Relaxed structures: CoSn4

Films of CoSn4 with (010) faces were cut to different thicknesses. Each has the bulk's composition, and bare surfaces. The in-plane lattice was held at the bulk's, and all atoms relaxed.

The (010) surface of CoSn4 (Ccce), 5.7 Å film, relaxed in PBEsol:
10
Lattice="6.1067 0 0 0 6.1697 0 0 0 15.8641" pbc="T T F"
Sn 4.15 1.107 6.541
Sn 1.096 1.978 6.541
Sn 5.01 4.192 6.541
Sn 1.957 5.063 6.541
Co 0 0 7.932
Co 3.053 3.085 7.932
Sn 1.957 1.107 9.323
Sn 5.01 1.978 9.323
Sn 1.096 4.192 9.323
Sn 4.15 5.063 9.323

The (010) surface of CoSn4 (Ccce), 5.7 Å film, relaxed in r2SCAN:
10
Lattice="6.1595 0 0 0 6.1642 0 0 0 15.8641" pbc="T T F"
Sn 4.428 1.348 6.438
Sn 1.348 1.734 6.438
Sn 4.812 4.43 6.438
Sn 1.732 4.816 6.438
Co 0 0 7.932
Co 3.08 3.082 7.932
Sn 1.732 1.348 9.426
Sn 4.812 1.734 9.426
Sn 1.348 4.43 9.426
Sn 4.428 4.816 9.426

The (010) surface of CoSn4 (Ccce), 11.5 Å film, relaxed in PBEsol:
20
Lattice="6.1067 0 0 0 6.1697 0 0 0 21.6057" pbc="T T F"
Sn 4.254 1.207 6.51
Sn 1.201 1.878 6.51
Sn 4.906 4.292 6.51
Sn 1.853 4.963 6.51
Co 0 0 8.044
Co 3.053 3.085 8.044
Sn 1.961 1.107 9.353
Sn 5.014 1.978 9.353
Sn 1.092 4.192 9.353
Sn 4.146 5.063 9.353
Sn 5.014 1.107 12.253
Sn 1.961 1.978 12.253
Sn 4.146 4.192 12.253
Sn 1.092 5.063 12.253
Co 3.053 0 13.562
Co 0 3.085 13.562
Sn 1.201 1.207 15.095
Sn 4.254 1.878 15.095
Sn 1.853 4.292 15.095
Sn 4.906 4.963 15.095

The (010) surface of CoSn4 (Ccce), 11.5 Å film, relaxed in r2SCAN (doubtful):
20
Lattice="6.1595 0 0 0 6.1642 0 0 0 21.6057" pbc="T T F"
Sn 1.541 1.54 6.259
Sn 4.621 1.542 6.259
Sn 1.538 4.622 6.259
Sn 4.618 4.624 6.259
Co 0 0 7.947
Co 3.08 3.082 7.947
Sn 1.542 1.54 9.314
Sn 4.621 1.542 9.314
Sn 1.538 4.622 9.314
Sn 4.618 4.625 9.314
Sn 1.542 1.542 12.292
Sn 4.621 1.54 12.292
Sn 1.538 4.625 12.292
Sn 4.618 4.622 12.292
Co 3.08 0 13.659
Co 0 3.082 13.659
Sn 1.541 1.542 15.347
Sn 4.621 1.54 15.347
Sn 1.538 4.624 15.347
Sn 4.618 4.622 15.347

The (010) surface of CoSn4 (Ccce), 17.2 Å film, relaxed in PBEsol:
30
Lattice="6.1067 0 0 0 6.1697 0 0 0 27.3473" pbc="T T F"
Sn 4.269 1.225 6.524
Sn 1.215 1.86 6.524
Sn 4.891 4.31 6.524
Sn 1.838 4.945 6.524
Co 0 0 8.064
Co 3.053 3.085 8.064
Sn 1.962 1.103 9.375
Sn 5.015 1.982 9.375
Sn 1.091 4.188 9.375
Sn 4.145 5.066 9.375
Sn 4.991 1.129 12.258
Sn 1.938 1.956 12.258
Sn 4.169 4.214 12.258
Sn 1.116 5.041 12.258
Co 3.053 0 13.674
Co 0 3.085 13.674
Sn 1.116 1.129 15.09
Sn 4.169 1.956 15.09
Sn 1.938 4.214 15.09
Sn 4.991 5.041 15.09
Sn 4.145 1.103 17.972
Sn 1.091 1.982 17.972
Sn 5.015 4.188 17.972
Sn 1.962 5.066 17.972
Co 0 0 19.283
Co 3.053 3.085 19.283
Sn 1.838 1.225 20.823
Sn 4.891 1.86 20.823
Sn 1.215 4.31 20.823
Sn 4.269 4.945 20.823

The (010) surface of CoSn4 (Ccce), 17.2 Å film, relaxed in r2SCAN:
30
Lattice="6.1595 0 0 0 6.1642 0 0 0 27.3473" pbc="T T F"
Sn 4.59 1.512 6.103
Sn 1.511 1.57 6.103
Sn 4.649 4.594 6.103
Sn 1.569 4.652 6.103
Co 0 0 7.823
Co 3.08 3.082 7.823
Sn 1.622 1.457 9.174
Sn 4.702 1.625 9.174
Sn 1.457 4.54 9.174
Sn 4.537 4.707 9.174
Sn 1.511 1.506 12.142
Sn 4.591 1.576 12.142
Sn 1.569 4.589 12.142
Sn 4.649 4.658 12.142
Co 3.08 0 13.674
Co 0 3.082 13.674
Sn 4.649 1.506 15.205
Sn 1.569 1.576 15.205
Sn 4.591 4.589 15.205
Sn 1.511 4.658 15.205
Sn 4.537 1.457 18.173
Sn 1.457 1.625 18.173
Sn 4.702 4.54 18.173
Sn 1.622 4.707 18.173
Co 0 0 19.525
Co 3.08 3.082 19.525
Sn 1.569 1.512 21.244
Sn 4.649 1.57 21.244
Sn 1.511 4.594 21.244
Sn 4.59 4.652 21.244

The (010) surface of CoSn4 (Ccce), 23.0 Å film, relaxed in PBEsol:
40
Lattice="6.1067 0 0 0 6.1697 0 0 0 33.0888" pbc="T T F"
Sn 4.267 1.224 6.53
Sn 1.214 1.861 6.53
Sn 4.893 4.309 6.53
Sn 1.839 4.946 6.53
Co 0 0 8.071
Co 3.053 3.085 8.071
Sn 1.965 1.099 9.382
Sn 5.019 1.986 9.382
Sn 1.088 4.184 9.382
Sn 4.141 5.071 9.382
Sn 4.986 1.137 12.268
Sn 1.933 1.948 12.268
Sn 4.174 4.222 12.268
Sn 1.121 5.032 12.268
Co 3.053 0 13.697
Co 0 3.085 13.697
Sn 1.116 1.123 15.108
Sn 4.169 1.962 15.108
Sn 1.937 4.208 15.108
Sn 4.991 5.047 15.108
Sn 4.169 1.123 17.981
Sn 1.116 1.962 17.981
Sn 4.991 4.208 17.981
Sn 1.937 5.047 17.981
Co 0 0 19.392
Co 3.053 3.085 19.392
Sn 1.933 1.137 20.821
Sn 4.986 1.948 20.821
Sn 1.121 4.222 20.821
Sn 4.174 5.032 20.821
Sn 5.019 1.099 23.707
Sn 1.965 1.986 23.707
Sn 4.141 4.184 23.707
Sn 1.088 5.071 23.707
Co 3.053 0 25.018
Co 0 3.085 25.018
Sn 1.214 1.224 26.559
Sn 4.267 1.861 26.559
Sn 1.839 4.309 26.559
Sn 4.893 4.946 26.559

The (010) surface of CoSn4 (Ccce), 23.0 Å film, relaxed in r2SCAN:
40
Lattice="6.1595 0 0 0 6.1642 0 0 0 33.0888" pbc="T T F"
Sn 4.498 1.422 6.115
Sn 1.418 1.661 6.115
Sn 4.741 4.504 6.115
Sn 1.662 4.743 6.115
Co 0 0 7.807
Co 3.08 3.082 7.807
Sn 1.901 1.178 9.11
Sn 4.981 1.904 9.11
Sn 1.179 4.26 9.11
Sn 4.258 4.986 9.11
Sn 4.697 1.493 12.072
Sn 1.618 1.589 12.072
Sn 4.542 4.575 12.072
Sn 1.462 4.672 12.072
Co 3.08 0 13.627
Co 0 3.082 13.627
Sn 1.213 1.223 15.088
Sn 4.293 1.859 15.088
Sn 1.867 4.305 15.088
Sn 4.946 4.941 15.088
Sn 4.293 1.223 18.001
Sn 1.213 1.859 18.001
Sn 4.946 4.305 18.001
Sn 1.867 4.941 18.001
Co 0 0 19.462
Co 3.08 3.082 19.462
Sn 1.618 1.493 21.016
Sn 4.697 1.589 21.016
Sn 1.462 4.575 21.016
Sn 4.542 4.672 21.016
Sn 4.981 1.178 23.979
Sn 1.901 1.904 23.979
Sn 4.258 4.26 23.979
Sn 1.179 4.986 23.979
Co 3.08 0 25.282
Co 0 3.082 25.282
Sn 1.418 1.422 26.973
Sn 4.498 1.661 26.973
Sn 1.662 4.504 26.973
Sn 4.741 4.743 26.973
